Relaxed surfaces of SnOLa2 (P21/c)

Miller indices refer to the conventional cell with roughly a = 7.3 Å, b = 9.8 Å, c = 7.2 Å, beta = 113.5°. A slab's termination, or an adsorbate's site, needn't be the most stable one. Unless it was free, the lattice is the bulk crystal's, which may come from another functional.

A (100) slab (16 La, 8 O and 8 Sn atoms), relaxed in r2SCAN:
32
Lattice="7.1629 0 0 0 9.9507 0 0 0 27.265" pbc="T T F"
O 3.958 6.268 8.002
O 0.376 8.658 8.002
La 0.071 0.844 8.702
La 3.652 4.132 8.702
La 5.952 7.119 8.791
La 2.37 7.807 8.791
Sn 3.908 0.775 9.14
Sn 0.327 4.2 9.14
Sn 4.118 5.803 11.621
Sn 0.536 9.123 11.621
La 0.886 5.902 12.013
La 4.468 9.024 12.013
La 2.075 2.005 12.132
La 5.657 2.971 12.132
O 4.173 1.301 12.923
O 0.591 3.675 12.923
O 1.159 6.276 14.342
O 4.741 8.65 14.342
La 3.257 6.98 15.133
La 6.838 7.946 15.133
La 4.446 0.927 15.252
La 0.864 4.048 15.252
Sn 1.214 0.828 15.644
Sn 4.796 4.148 15.644
Sn 1.423 5.751 18.125
Sn 5.005 9.175 18.125
La 6.543 2.144 18.474
La 2.961 2.831 18.474
La 5.261 5.819 18.563
La 1.679 9.107 18.563
O 1.374 1.293 19.263
O 4.956 3.682 19.263
